Relaxed structures from a DFT study of these cases:
- an O vacancy with added Cl near the interface of amorphous SiO2 on amorphous InGaZnO4 (model 2)
- an O vacancy near the interface of amorphous SiO2 on amorphous InGaZnO4 (model 2)

They can include metastable forms and reference structures, such as a clean host or a free molecule. Learned potentials proposed many of the starting structures, and made any amorphous part.

A periodic cell (ClGa20In20O149Si35Zn20, net moment 1 μB), relaxed in r2SCAN:
245
Lattice="11 0 0 0 11 0 0 0 26.7144" pbc="T T T"
O 6.98 1.447 0.141
In 8.41 5.799 0.107
O 3.511 9.036 0.144
In 10.982 9.013 0.056
Zn 9.016 1.137 0.226
O 7.242 3.952 0.531
Zn 10.711 3.498 0.61
O 6.704 6.914 0.734
O 6.779 9.489 0.898
Zn 5.895 0.188 1.006
O 9.732 10.519 0.985
Ga 2.531 10.502 1.095
Zn 2.649 7.545 1.232
O 9.705 7.767 1.26
Zn 2.337 2.529 1.713
O 3.943 6.222 1.676
O 4.211 0.038 1.784
O 9.526 2.385 1.782
O 1.422 9.158 1.8
O 1.006 4.05 2.007
O 1.602 0.829 2.143
O 9.07 5.301 2.098
In 8.471 9.203 2.252
Zn 10.543 0.704 2.441
Zn 10.686 6.539 2.353
In 7.877 3.414 2.575
In 5.705 6.644 2.576
O 3.531 3.309 2.934
O 1.469 6.814 2.928
In 2.82 5.22 3.17
O 6.583 1.963 3.329
O 7.454 7.619 3.444
Ga 4.539 10.238 3.448
O 8.915 10.792 3.53
O 6.731 5.045 3.63
Ga 1.603 8.567 3.627
O 3.509 8.732 3.693
O 6.339 10.157 3.737
In 0.04 3.589 3.788
Ga 8.472 5.962 3.832
Zn 4.797 2.365 3.985
Zn 1.893 0.796 4.232
O 0.148 1.616 4.252
Ga 7.336 0.636 4.412
O 9.121 4.05 4.402
O 4.418 6.233 4.409
O 10.043 6.73 4.416
O 3.826 0.605 4.47
O 0.888 9.99 4.605
Zn 10.06 0.077 5.138
O 1.536 4.616 5.064
Zn 6.859 8.661 5.097
Ga 5.715 5.123 5.31
Ga 3.693 7.692 5.438
O 1.768 7.756 5.533
O 8.601 1.327 5.637
O 4.567 3.604 5.582
O 5.001 8.991 5.957
Ga 2.759 3.596 6.116
In 0.233 6.301 6.092
O 6.632 6.727 6.121
O 8.275 9.543 6.099
O 6.15 0.901 6.186
O 2.366 1.776 6.313
In 9.013 3.225 6.406
O 7.018 4.22 6.409
Ga 1.056 9.452 6.449
In 4.253 0.049 6.49
O 10.947 10.943 6.921
O 3.952 6.656 7.025
Zn 6.119 2.626 7.145
O 9.533 5.291 7.126
Zn 7.833 0.363 7.272
Ga 7.733 5.798 7.299
O 2.652 9.85 7.254
Ga 0.855 1.454 7.396
O 10.867 2.999 7.409
O 10.841 8.298 7.446
Zn 5.537 7.748 7.475
Ga 9.027 8.816 7.569
O 2.813 4.107 7.878
O 8.009 2.25 8.124
O 1.022 6.08 8.178
Ga 2.905 5.954 8.333
O 8.184 7.385 8.391
O 4.399 0.556 8.572
Zn 10.949 4.491 8.65
Zn 3.283 2.43 8.791
O 8.346 10.107 8.777
O 5.354 2.96 8.891
O 1.623 1.381 9.078
O 7.147 5.237 9.052
O 5.368 8.648 9.097
Ga 0.626 7.797 9.219
In 3.507 9.68 9.159
Ga 5.523 4.622 9.534
O 2.542 7.719 9.555
Ga 8.576 2.667 9.803
O 4.116 5.737 9.786
Ga 8.688 6.153 9.837
O 0.482 9.544 10.049
Zn 9.833 10.562 9.973
O 9.947 1.486 10.154
O 9.444 4.374 10.153
O 10.312 7.037 10.258
In 7.04 8.925 10.255
In 5.177 1.278 10.446
Ga 0.671 1.989 10.503
O 3.616 2.645 10.771
O 0.995 3.813 10.822
Ga 3.666 7.105 11.124
O 3.504 10.61 11.052
O 7.401 2.153 11.165
O 7.862 7.078 11.23
O 6.092 10.585 11.318
O 8.742 9.706 11.496
Ga 2.692 3.925 11.626
In 1.568 10.139 11.728
Cl 5.621 4.524 11.944
Zn 10.575 4.712 11.893
O 5.284 7.83 11.924
O 0.906 1.117 12.096
O 2.917 5.712 12.216
In 9.706 7.959 12.226
O 2.702 8.302 12.276
In 7.66 0.332 12.415
In 4.405 9.659 12.764
Zn 7.31 3.214 12.872
O 10.778 6.306 12.888
In 6.755 6.586 12.928
Zn 1.467 7.072 13.179
O 0.319 9.082 13.321
O 2.636 3.428 13.405
O 6.246 1.783 13.515
O 8.161 4.818 13.551
O 10.379 3.496 13.652
O 8.997 0.74 13.844
O 2.466 10.525 13.795
In 1 2.116 13.883
O 8.247 7.699 13.902
O 5.611 10.442 14.244
In 3.47 5.105 14.256
O 5.304 6.267 14.479
Si 1.167 9.883 14.486
Si 9.252 4.175 14.623
Si 5.667 0.962 14.796
O 0.205 0.108 14.991
O 2.201 6.546 15.086
Si 9.567 0.057 15.16
O 4.224 1.549 15.271
O 8.284 3.116 15.413
Si 8.217 8.193 15.445
O 8.974 9.6 15.467
O 1.694 2.499 15.723
O 4.053 8.275 15.696
O 9.906 5.063 15.818
Si 5.322 7.275 15.786
O 1.465 8.957 15.769
O 6.644 8.164 15.871
O 6.676 1.152 16.072
Si 3.213 2.434 16.148
Si 2.535 7.798 16.081
O 3.917 4.014 16.159
O 9.294 0.938 16.478
Si 8.03 1.933 16.495
O 8.941 7.301 16.559
O 5.116 6.253 17.023
Si 9.431 5.888 17.138
Si 4.666 4.763 17.451
O 3.195 1.984 17.686
O 2.517 7.519 17.658
O 5.935 3.91 17.885
O 8.231 5.141 17.927
O 8.025 2.498 18.004
O 10.591 6.179 18.219
O 0.77 0.801 18.409
Si 7.419 3.886 18.54
O 3.633 4.834 18.662
Si 2.038 1.794 18.794
Si 2.582 7.929 19.224
O 1.408 3.204 19.272
O 9.888 9.785 19.256
O 2.999 9.468 19.467
Si 10.869 0.071 19.561
Si 10.876 6.56 19.776
O 1.15 7.543 19.844
O 2.91 1.097 19.973
O 3.668 7.051 20.015
O 7.397 3.899 20.147
Si 3.805 5.458 20.159
O 9.928 1.153 20.34
O 9.697 7.444 20.467
Si 2.569 10.623 20.534
O 0.137 5.154 20.556
Si 9.3 9.011 20.608
O 0.971 10.533 20.633
Si 1.273 3.995 20.681
O 5.271 5.242 20.721
O 2.667 4.749 21.049
O 7.705 9.072 20.952
Si 6.499 4.455 21.384
Si 9.39 0.614 21.784
O 1.008 2.856 21.793
O 9.828 10.005 21.832
O 7.768 0.559 21.875
O 3.199 10.494 21.984
O 5.869 3.242 22.24
Si 7.242 10.033 22.211
O 7.327 5.483 22.278
O 5.652 9.884 22.309
O 10.03 1.54 22.935
Si 4.407 10.614 23.026
Si 0.462 2.266 23.187
O 4.888 1.106 23.394
O 9.61 4.995 23.408
O 8.801 7.418 23.364
Si 8.255 5.893 23.536
Si 5.312 2.638 23.614
O 7.849 9.758 23.696
O 1.376 1.209 24.024
O 3.953 3.368 24.174
O 0.47 3.484 24.23
O 0.932 6.008 24.272
Si 8.864 8.683 24.378
O 3.887 9.916 24.375
Si 10.771 4.897 24.503
O 6.469 2.841 24.744
O 3.206 7.35 24.791
O 10.309 9.175 24.828
O 7.56 5.655 24.943
Si 2.049 6.374 25.384
O 5.572 8.316 25.441
Si 3.991 8.655 25.37
Si 1.203 1.257 25.653
Si 3.46 3.522 25.709
O 8.147 8.215 25.782
O 2.748 4.958 25.903
O 10.232 4.906 26.052
O 10.781 1.82 26.189
O 2.379 2.357 26.241
O 1.532 10.797 26.252
Si 6.372 2.913 26.367
Si 6.725 8.26 26.54
O 1.293 7.144 26.586
O 4.762 3.178 26.656

A periodic cell (ClGa20In20O149Si35Zn20, charge +1), relaxed in r2SCAN:
245
Lattice="11 0 0 0 11 0 0 0 26.7144" pbc="T T T"
In 8.405 5.786 0.091
In 10.988 9.023 0.058
Zn 9.023 1.151 0.231
O 6.987 1.45 0.162
O 3.525 9.043 0.153
O 7.249 3.95 0.542
Zn 10.726 3.508 0.604
O 6.712 6.905 0.742
O 6.782 9.477 0.904
Zn 5.884 0.166 0.963
O 9.735 10.534 0.994
Ga 2.54 10.506 1.096
Zn 2.66 7.553 1.23
O 9.723 7.793 1.286
Zn 2.352 2.539 1.697
O 3.948 6.228 1.688
O 4.22 0.049 1.789
O 9.552 2.403 1.808
O 1.436 9.164 1.81
O 1.02 4.069 2.008
O 1.611 0.839 2.148
O 9.08 5.316 2.1
Zn 10.703 6.543 2.338
In 8.477 9.217 2.253
Zn 10.558 0.708 2.438
In 7.888 3.426 2.579
In 5.715 6.648 2.578
O 1.473 6.818 2.947
O 3.504 3.301 2.976
In 2.821 5.225 3.171
O 6.597 1.992 3.363
Ga 4.55 10.249 3.449
O 7.458 7.63 3.452
O 8.926 10.799 3.542
O 6.747 5.057 3.637
Ga 1.614 8.575 3.628
O 3.52 8.742 3.709
O 6.347 10.169 3.75
In 0.041 3.581 3.766
Ga 8.486 5.979 3.826
Zn 4.806 2.373 3.993
Zn 1.909 0.799 4.215
O 0.169 1.623 4.273
Ga 7.35 0.646 4.414
O 9.142 4.059 4.411
O 4.426 6.237 4.414
O 10.048 6.741 4.433
O 3.834 0.611 4.479
O 0.903 9.994 4.613
Zn 10.076 0.087 5.139
O 1.528 4.616 5.078
Zn 6.866 8.673 5.099
Ga 5.726 5.131 5.31
Ga 3.703 7.699 5.44
O 8.61 1.328 5.648
O 4.577 3.616 5.597
O 1.776 7.759 5.551
O 5.007 8.999 5.969
Ga 2.765 3.606 6.122
In 0.242 6.301 6.091
O 6.639 6.731 6.126
O 8.274 9.551 6.117
O 6.153 0.908 6.199
O 2.395 1.785 6.347
In 9.025 3.226 6.406
O 7.035 4.226 6.405
In 4.258 0.058 6.495
Ga 1.067 9.456 6.454
O 10.957 10.945 6.924
O 3.958 6.663 7.028
Zn 6.127 2.638 7.136
O 9.546 5.292 7.131
Zn 7.837 0.363 7.275
Ga 7.747 5.802 7.293
O 2.66 9.863 7.268
Ga 0.865 1.454 7.4
O 10.871 2.995 7.423
Zn 5.547 7.75 7.474
O 10.847 8.308 7.456
Ga 9.034 8.823 7.579
O 2.813 4.117 7.886
O 8.011 2.251 8.127
O 1.024 6.084 8.178
Ga 2.906 5.965 8.33
O 8.195 7.384 8.388
O 4.418 0.561 8.584
Zn 10.955 4.492 8.655
Zn 3.28 2.429 8.787
O 8.34 10.103 8.792
O 5.356 2.977 8.879
O 7.147 5.242 9.042
O 1.626 1.374 9.085
O 5.373 8.639 9.1
Ga 0.621 7.801 9.223
In 3.526 9.685 9.164
Ga 5.523 4.636 9.528
O 2.536 7.733 9.556
Ga 8.57 2.66 9.807
O 4.119 5.754 9.779
Ga 8.687 6.149 9.835
Zn 9.803 10.569 10.012
O 0.444 9.535 10.073
O 9.944 1.49 10.165
O 9.439 4.368 10.155
O 10.312 7.024 10.255
In 7.032 8.922 10.265
In 5.218 1.314 10.429
Ga 0.671 1.985 10.504
O 3.633 2.643 10.764
O 1.003 3.81 10.814
Ga 3.666 7.1 11.129
O 3.488 10.593 11.052
O 7.373 2.134 11.151
O 7.857 7.075 11.221
O 6.071 10.596 11.288
O 8.704 9.698 11.517
Ga 2.699 3.913 11.625
In 1.559 10.132 11.724
Cl 5.637 4.53 11.915
Zn 10.58 4.705 11.893
O 5.287 7.843 11.92
O 0.914 1.116 12.094
O 2.928 5.698 12.214
In 9.703 7.955 12.224
O 2.698 8.286 12.277
In 7.589 0.297 12.47
In 4.38 9.655 12.771
Zn 7.323 3.21 12.861
O 10.78 6.305 12.877
In 6.755 6.579 12.924
Zn 1.47 7.056 13.187
O 0.312 9.082 13.299
O 2.641 3.413 13.399
O 6.217 1.821 13.511
O 8.172 4.817 13.524
O 10.386 3.502 13.642
O 8.99 0.749 13.817
O 2.467 10.506 13.788
In 0.995 2.112 13.884
O 8.25 7.684 13.89
O 5.66 10.467 14.182
In 3.465 5.085 14.266
O 5.298 6.251 14.456
Si 1.159 9.874 14.474
Si 9.256 4.183 14.613
Si 5.662 0.979 14.79
O 0.198 0.106 14.963
Si 9.558 0.062 15.137
O 2.2 6.532 15.081
O 4.208 1.514 15.273
O 8.286 3.12 15.391
Si 8.212 8.191 15.432
O 8.956 9.606 15.427
O 1.692 2.495 15.717
O 4.047 8.27 15.655
O 1.451 8.939 15.748
O 9.9 5.079 15.804
Si 5.313 7.264 15.764
O 6.635 8.155 15.836
O 6.678 1.162 16.056
O 3.921 3.994 16.149
Si 2.534 7.793 16.072
Si 3.207 2.417 16.153
O 9.293 0.942 16.454
Si 8.034 1.943 16.484
O 8.939 7.314 16.552
O 5.099 6.244 16.997
Si 9.427 5.897 17.134
Si 4.664 4.754 17.446
O 2.533 7.534 17.648
O 3.186 1.974 17.689
O 5.938 3.909 17.873
O 8.224 5.148 17.911
O 8.034 2.507 17.989
O 10.586 6.184 18.213
O 0.765 0.797 18.417
Si 7.421 3.89 18.534
O 3.631 4.829 18.654
Si 2.032 1.788 18.805
Si 2.588 7.932 19.221
O 1.406 3.201 19.275
O 9.882 9.786 19.266
O 3.006 9.468 19.473
Si 10.868 0.067 19.574
Si 10.877 6.562 19.773
O 1.154 7.542 19.829
O 2.907 1.095 19.982
O 3.674 7.046 20.003
O 7.4 3.898 20.14
Si 3.807 5.454 20.153
O 9.932 1.151 20.356
O 9.702 7.443 20.471
Si 2.57 10.619 20.542
O 0.137 5.156 20.551
Si 9.3 9.008 20.619
O 0.972 10.524 20.64
Si 1.272 3.998 20.682
O 5.272 5.232 20.713
O 2.668 4.749 21.044
O 7.706 9.068 20.967
Si 6.504 4.457 21.38
Si 9.395 0.61 21.799
O 1.008 2.865 21.802
O 9.83 10.001 21.846
O 7.773 0.556 21.896
O 3.197 10.495 21.995
O 5.882 3.248 22.25
Si 7.243 10.029 22.224
O 7.336 5.49 22.265
O 5.653 9.885 22.319
O 10.037 1.536 22.95
Si 4.409 10.618 23.032
Si 0.466 2.27 23.194
O 4.888 1.111 23.4
O 9.612 4.987 23.411
O 8.816 7.412 23.374
Si 8.258 5.889 23.53
Si 5.319 2.641 23.618
O 7.844 9.746 23.713
O 1.384 1.216 24.035
O 3.962 3.375 24.185
O 0.475 3.484 24.245
O 0.932 6.013 24.282
Si 8.869 8.678 24.385
O 3.897 9.925 24.388
Si 10.773 4.898 24.504
O 6.471 2.834 24.757
O 3.205 7.357 24.805
O 10.309 9.183 24.839
O 7.552 5.646 24.933
Si 2.05 6.378 25.393
O 5.577 8.31 25.45
Si 3.998 8.659 25.374
Si 1.209 1.263 25.659
Si 3.468 3.53 25.715
O 8.16 8.196 25.794
O 2.75 4.963 25.916
O 10.233 4.913 26.057
O 10.789 1.826 26.207
O 2.386 2.362 26.256
O 1.534 10.802 26.263
Si 6.373 2.913 26.376
Si 6.734 8.248 26.543
O 1.295 7.145 26.601
O 4.765 3.184 26.673

A periodic cell (ClGa20In20O149Si35Zn20, charge +1), relaxed in HSE06:
245
Lattice="11 0 0 0 11 0 0 0 26.7144" pbc="T T T"
In 8.334 5.679 0.045
O 6.937 1.399 0.134
In 10.984 9.033 0.068
O 3.531 9.06 0.122
Zn 8.994 1.138 0.195
O 7.213 3.89 0.537
Zn 10.695 3.5 0.61
O 6.722 6.864 0.733
Zn 5.852 0.084 0.912
O 6.797 9.428 0.909
O 9.729 10.547 0.981
Ga 2.537 10.522 1.084
Zn 2.679 7.573 1.214
O 9.777 7.855 1.35
Zn 2.323 2.579 1.697
O 3.972 6.265 1.713
O 4.212 0.029 1.794
O 9.492 2.386 1.756
O 1.462 9.173 1.803
O 0.967 4.078 2.023
O 1.609 0.861 2.126
O 9.047 5.323 2.058
Zn 10.723 6.514 2.3
In 8.499 9.231 2.255
Zn 10.536 0.745 2.413
In 7.893 3.423 2.59
In 5.74 6.658 2.582
O 1.489 6.824 2.945
O 3.476 3.34 2.98
In 2.854 5.268 3.192
O 6.59 2.031 3.399
O 7.46 7.645 3.45
Ga 4.537 10.27 3.469
O 8.911 10.813 3.538
O 6.758 5.077 3.641
Ga 1.616 8.58 3.621
O 3.511 8.766 3.734
In 0.081 3.613 3.824
Ga 8.495 5.991 3.789
O 6.33 10.193 3.766
Zn 4.783 2.403 3.998
Zn 1.893 0.779 4.172
O 0.172 1.643 4.248
Ga 7.341 0.661 4.409
O 9.154 4.046 4.381
O 4.436 6.267 4.423
O 10.065 6.7 4.413
O 3.815 0.631 4.492
O 0.898 9.995 4.603
Zn 10.075 0.118 5.129
O 1.539 4.642 5.099
Zn 6.858 8.693 5.103
Ga 5.738 5.154 5.311
Ga 3.698 7.725 5.45
O 8.593 1.336 5.647
O 4.574 3.66 5.591
O 1.765 7.779 5.551
O 5.001 9.022 5.979
Ga 2.78 3.642 6.148
In 0.242 6.334 6.087
O 6.625 6.734 6.144
O 8.266 9.557 6.128
O 6.134 0.924 6.225
O 2.415 1.83 6.392
In 9.005 3.233 6.385
O 7.042 4.234 6.405
In 4.245 0.085 6.512
Ga 1.072 9.481 6.452
O 10.979 10.979 6.902
O 3.929 6.705 7.041
O 9.539 5.307 7.097
Zn 6.138 2.654 7.157
Zn 7.826 0.367 7.273
Ga 7.744 5.808 7.298
O 2.662 9.88 7.279
Ga 0.866 1.489 7.402
O 10.85 3.013 7.386
Zn 5.53 7.768 7.48
O 10.846 8.343 7.461
Ga 9.029 8.829 7.584
O 2.824 4.16 7.905
O 8.018 2.266 8.132
O 1.002 6.108 8.172
Ga 2.888 6.004 8.348
O 8.202 7.383 8.379
O 4.396 0.574 8.604
Zn 10.892 4.529 8.597
Zn 3.259 2.459 8.808
O 8.34 10.105 8.796
O 5.352 2.997 8.893
O 7.129 5.267 9.045
O 1.593 1.431 9.098
O 5.379 8.668 9.107
Ga 0.603 7.825 9.23
In 3.529 9.69 9.172
Ga 5.507 4.657 9.536
O 2.517 7.743 9.562
Ga 8.564 2.679 9.813
O 4.117 5.786 9.789
Ga 8.663 6.178 9.845
Zn 9.793 10.582 10.023
O 9.431 4.394 10.136
O 0.438 9.556 10.085
O 9.926 1.506 10.197
O 10.281 7.066 10.257
In 7.024 8.96 10.268
In 5.213 1.334 10.421
Ga 0.65 1.995 10.537
O 3.651 2.664 10.784
O 0.997 3.797 10.889
O 3.467 10.57 11.059
O 7.366 2.161 11.159
Ga 3.643 7.1 11.152
O 7.825 7.104 11.226
O 6.068 10.632 11.276
O 8.682 9.71 11.522
Ga 2.695 3.903 11.666
In 1.544 10.13 11.738
Cl 5.634 4.561 11.924
Zn 10.567 4.711 11.909
O 5.252 7.856 11.943
O 0.914 1.115 12.117
O 2.927 5.691 12.237
In 9.674 7.97 12.232
O 2.668 8.281 12.284
In 7.581 0.323 12.458
In 4.347 9.655 12.776
Zn 7.285 3.222 12.886
O 10.752 6.326 12.864
In 6.725 6.611 12.929
Zn 1.443 7.061 13.207
O 0.294 9.082 13.305
O 2.642 3.421 13.438
O 6.215 1.801 13.519
O 8.156 4.807 13.561
O 10.37 3.489 13.657
O 8.951 0.69 13.845
O 2.446 10.493 13.793
In 0.987 2.122 13.897
O 8.218 7.693 13.896
O 5.609 10.461 14.182
In 3.458 5.097 14.284
O 5.285 6.259 14.469
Si 1.139 9.87 14.48
Si 9.241 4.158 14.632
Si 5.645 0.963 14.791
O 0.178 0.095 14.973
O 2.193 6.536 15.085
Si 9.543 0.025 15.16
O 4.205 1.527 15.276
O 8.282 3.086 15.406
Si 8.195 8.169 15.448
O 8.977 9.56 15.469
O 1.686 2.472 15.727
O 4.035 8.265 15.675
O 1.44 8.934 15.75
O 9.899 5.04 15.823
Si 5.301 7.266 15.781
O 6.619 8.159 15.852
O 6.662 1.13 16.055
Si 2.522 7.793 16.078
Si 3.201 2.417 16.158
O 3.902 3.998 16.16
O 9.269 0.904 16.472
Si 8.015 1.906 16.491
O 8.896 7.255 16.549
O 5.091 6.238 17.004
Si 9.421 5.863 17.145
Si 4.66 4.749 17.449
O 2.515 7.522 17.648
O 3.188 1.972 17.692
O 5.939 3.905 17.851
O 8.243 5.101 17.939
O 8.001 2.465 17.995
O 10.58 6.186 18.21
O 0.774 0.797 18.421
Si 7.409 3.857 18.533
O 3.645 4.821 18.668
Si 2.041 1.782 18.809
Si 2.585 7.923 19.217
O 1.42 3.193 19.284
O 9.894 9.786 19.258
O 3.001 9.459 19.455
Si 10.877 0.064 19.572
Si 10.878 6.558 19.767
O 1.157 7.529 19.83
O 2.918 1.081 19.976
O 3.676 7.046 19.997
O 7.364 3.862 20.134
Si 3.806 5.458 20.16
O 9.938 1.145 20.348
O 0.136 5.15 20.538
O 9.711 7.446 20.463
Si 2.577 10.606 20.529
Si 9.312 9.009 20.605
O 0.981 10.52 20.635
Si 1.274 4 20.68
O 5.265 5.241 20.732
O 2.662 4.76 21.045
O 7.721 9.067 20.953
Si 6.495 4.447 21.374
Si 9.403 0.606 21.789
O 1.008 2.875 21.804
O 9.837 9.999 21.832
O 7.786 0.547 21.896
O 3.213 10.463 21.974
O 7.356 5.479 22.228
Si 7.265 10.018 22.216
O 5.874 3.251 22.254
O 5.676 9.881 22.302
O 10.04 1.537 22.936
Si 4.425 10.602 23.005
Si 0.462 2.275 23.188
O 4.876 1.102 23.369
O 9.61 4.981 23.408
O 8.816 7.395 23.371
Si 8.255 5.876 23.504
Si 5.302 2.627 23.607
O 7.86 9.726 23.705
O 1.375 1.222 24.03
O 3.946 3.356 24.172
O 0.465 3.485 24.241
O 0.925 6.008 24.29
Si 8.875 8.654 24.384
O 3.931 9.904 24.362
Si 10.765 4.896 24.503
O 6.444 2.805 24.753
O 3.207 7.353 24.79
O 7.518 5.62 24.887
O 10.307 9.156 24.852
Si 2.053 6.379 25.385
Si 4.01 8.648 25.357
O 5.583 8.283 25.461
Si 1.195 1.274 25.651
Si 3.452 3.525 25.697
O 8.168 8.16 25.788
O 2.764 4.968 25.899
O 10.206 4.907 26.047
O 10.775 1.827 26.191
O 2.36 2.381 26.247
O 1.532 10.819 26.255
Si 6.335 2.861 26.369
Si 6.749 8.208 26.541
O 1.31 7.145 26.596
O 4.737 3.16 26.659

A periodic cell (ClGa20In20O149Si35Zn20, net moment 1 μB), relaxed in HSE06:
245
Lattice="11 0 0 0 11 0 0 0 26.7144" pbc="T T T"
O 6.934 1.401 0.113
In 8.34 5.694 0.063
In 10.979 9.027 0.069
O 3.516 9.053 0.116
Zn 8.993 1.132 0.195
O 7.209 3.896 0.527
Zn 10.687 3.497 0.614
O 6.712 6.872 0.727
Zn 5.861 0.104 0.935
O 6.793 9.438 0.902
O 9.727 10.538 0.976
Ga 2.527 10.523 1.089
Zn 2.665 7.566 1.218
O 9.753 7.835 1.324
O 9.475 2.377 1.738
Zn 2.312 2.57 1.717
O 3.964 6.258 1.702
O 4.208 0.023 1.785
O 1.445 9.171 1.794
O 0.96 4.063 2.02
O 1.607 0.853 2.133
O 9.039 5.312 2.058
Zn 10.701 6.527 2.328
In 8.491 9.221 2.257
Zn 10.531 0.742 2.42
In 7.882 3.413 2.587
In 5.726 6.654 2.583
O 1.486 6.827 2.924
O 3.499 3.345 2.951
In 2.846 5.263 3.19
O 6.583 2.006 3.375
O 7.454 7.633 3.442
Ga 4.533 10.261 3.461
O 8.902 10.806 3.529
O 6.741 5.065 3.636
Ga 1.612 8.581 3.621
O 3.508 8.759 3.717
In 0.07 3.62 3.832
Ga 8.478 5.974 3.797
O 6.327 10.18 3.754
Zn 4.781 2.395 3.991
Zn 1.885 0.8 4.219
O 0.144 1.639 4.224
Ga 7.33 0.651 4.414
O 9.131 4.045 4.375
O 4.428 6.261 4.42
O 10.057 6.696 4.394
O 3.822 0.624 4.486
O 0.889 9.998 4.598
Zn 10.063 0.107 5.127
O 1.541 4.647 5.076
Zn 6.856 8.678 5.1
Ga 5.725 5.143 5.314
Ga 3.691 7.716 5.448
O 1.762 7.776 5.531
O 8.591 1.335 5.641
O 4.564 3.646 5.578
O 5.002 9.008 5.969
Ga 2.767 3.63 6.127
In 0.235 6.334 6.083
O 6.621 6.725 6.14
O 8.273 9.547 6.109
O 6.143 0.913 6.216
O 2.359 1.821 6.314
In 8.995 3.234 6.385
O 7.023 4.224 6.414
Ga 1.061 9.479 6.446
In 4.258 0.059 6.5
O 10.967 10.975 6.904
O 3.927 6.698 7.041
O 9.527 5.31 7.09
Zn 6.138 2.634 7.181
Zn 7.836 0.37 7.275
Ga 7.731 5.801 7.306
O 2.658 9.863 7.256
Ga 0.854 1.492 7.391
O 10.845 3.02 7.373
O 10.845 8.33 7.449
Zn 5.526 7.76 7.486
Ga 9.027 8.819 7.572
O 2.822 4.144 7.883
O 8.021 2.268 8.134
O 1.007 6.104 8.173
Ga 2.892 5.984 8.348
O 8.191 7.384 8.382
O 4.372 0.562 8.582
Zn 10.887 4.532 8.592
Zn 3.27 2.471 8.808
O 8.355 10.107 8.781
O 5.35 2.967 8.918
O 1.603 1.444 9.077
O 7.128 5.262 9.059
O 5.376 8.675 9.108
Ga 0.615 7.82 9.226
In 3.508 9.676 9.159
Ga 5.513 4.633 9.55
O 2.53 7.726 9.565
Ga 8.584 2.685 9.813
O 4.112 5.756 9.796
Ga 8.668 6.184 9.849
Zn 9.837 10.575 9.98
O 9.443 4.405 10.134
O 0.494 9.568 10.057
O 9.95 1.501 10.166
O 10.285 7.086 10.258
In 7.041 8.966 10.257
In 5.126 1.264 10.451
Ga 0.667 2.003 10.526
O 3.619 2.665 10.793
O 0.992 3.805 10.896
Ga 3.65 7.105 11.144
O 3.498 10.596 11.055
O 7.436 2.189 11.196
O 7.837 7.108 11.237
O 6.098 10.618 11.314
O 8.732 9.724 11.499
Ga 2.688 3.925 11.669
In 1.564 10.142 11.742
Zn 10.563 4.721 11.908
Cl 5.62 4.549 11.957
O 5.255 7.838 11.951
O 0.915 1.121 12.113
O 2.919 5.713 12.243
In 9.682 7.978 12.235
O 2.682 8.306 12.278
In 7.669 0.369 12.396
In 4.385 9.657 12.769
Zn 7.286 3.224 12.904
O 10.756 6.332 12.872
In 6.732 6.612 12.936
Zn 1.447 7.083 13.198
O 0.31 9.083 13.327
O 2.641 3.442 13.446
O 6.245 1.766 13.525
O 8.15 4.812 13.597
O 10.367 3.487 13.668
O 2.45 10.518 13.797
O 8.961 0.683 13.875
In 0.997 2.131 13.892
O 8.221 7.708 13.909
In 3.467 5.122 14.278
O 5.559 10.437 14.251
O 5.297 6.274 14.495
Si 1.154 9.884 14.491
Si 9.243 4.153 14.646
Si 5.653 0.949 14.798
O 0.19 0.101 14.999
O 2.198 6.556 15.09
Si 9.556 0.022 15.183
O 4.226 1.565 15.277
O 8.289 3.081 15.43
Si 8.207 8.172 15.461
O 9.001 9.555 15.506
O 1.692 2.478 15.73
O 4.049 8.271 15.721
O 9.913 5.025 15.842
Si 5.317 7.275 15.806
O 1.464 8.96 15.772
O 6.637 8.164 15.89
O 6.664 1.123 16.073
Si 2.53 7.803 16.09
Si 3.209 2.435 16.153
O 3.899 4.019 16.171
O 9.273 0.897 16.499
Si 8.017 1.897 16.503
O 8.908 7.246 16.555
O 5.113 6.246 17.034
Si 9.427 5.855 17.151
Si 4.663 4.758 17.457
O 3.194 1.984 17.69
O 2.502 7.513 17.661
O 5.935 3.903 17.868
O 8.246 5.097 17.948
O 7.997 2.46 18.011
O 10.583 6.179 18.223
O 0.777 0.802 18.418
Si 7.408 3.854 18.539
O 3.645 4.828 18.677
Si 2.044 1.789 18.8
Si 2.578 7.923 19.223
O 1.42 3.198 19.283
O 9.899 9.785 19.254
O 2.996 9.46 19.457
Si 10.877 0.068 19.564
Si 10.877 6.557 19.776
O 1.152 7.535 19.846
O 2.92 1.085 19.969
O 3.667 7.051 20.014
O 7.366 3.868 20.143
Si 3.806 5.462 20.167
O 9.934 1.147 20.338
O 0.14 5.151 20.55
O 9.707 7.447 20.466
Si 2.575 10.613 20.525
Si 9.311 9.012 20.601
O 0.979 10.53 20.633
Si 1.277 3.998 20.683
O 5.266 5.252 20.738
O 7.719 9.073 20.943
O 2.666 4.756 21.052
Si 6.492 4.449 21.378
Si 9.399 0.61 21.78
O 1.008 2.866 21.797
O 9.835 10.005 21.825
O 7.781 0.551 21.88
O 3.213 10.471 21.969
O 5.862 3.248 22.244
O 7.346 5.476 22.242
Si 7.262 10.023 22.207
O 5.673 9.883 22.293
O 10.034 1.542 22.925
Si 4.423 10.602 23.004
Si 0.459 2.272 23.185
O 4.88 1.1 23.367
O 9.609 4.992 23.403
O 8.803 7.404 23.362
Si 8.253 5.882 23.512
Si 5.297 2.628 23.604
O 7.861 9.738 23.693
O 1.369 1.218 24.023
O 3.939 3.354 24.163
O 0.461 3.487 24.227
O 0.925 6.006 24.278
Si 8.868 8.661 24.381
O 3.924 9.902 24.355
Si 10.763 4.898 24.502
O 6.445 2.817 24.739
O 3.205 7.353 24.774
O 10.304 9.154 24.845
O 7.528 5.629 24.898
Si 2.052 6.38 25.375
Si 4.001 8.647 25.356
O 5.576 8.288 25.454
Si 1.192 1.273 25.648
Si 3.447 3.523 25.691
O 8.153 8.175 25.778
O 2.763 4.969 25.885
O 10.206 4.905 26.041
O 10.77 1.827 26.176
O 2.356 2.381 26.233
O 1.532 10.82 26.249
Si 6.336 2.867 26.359
Si 6.739 8.217 26.539
O 4.736 3.16 26.643
O 1.308 7.149 26.579
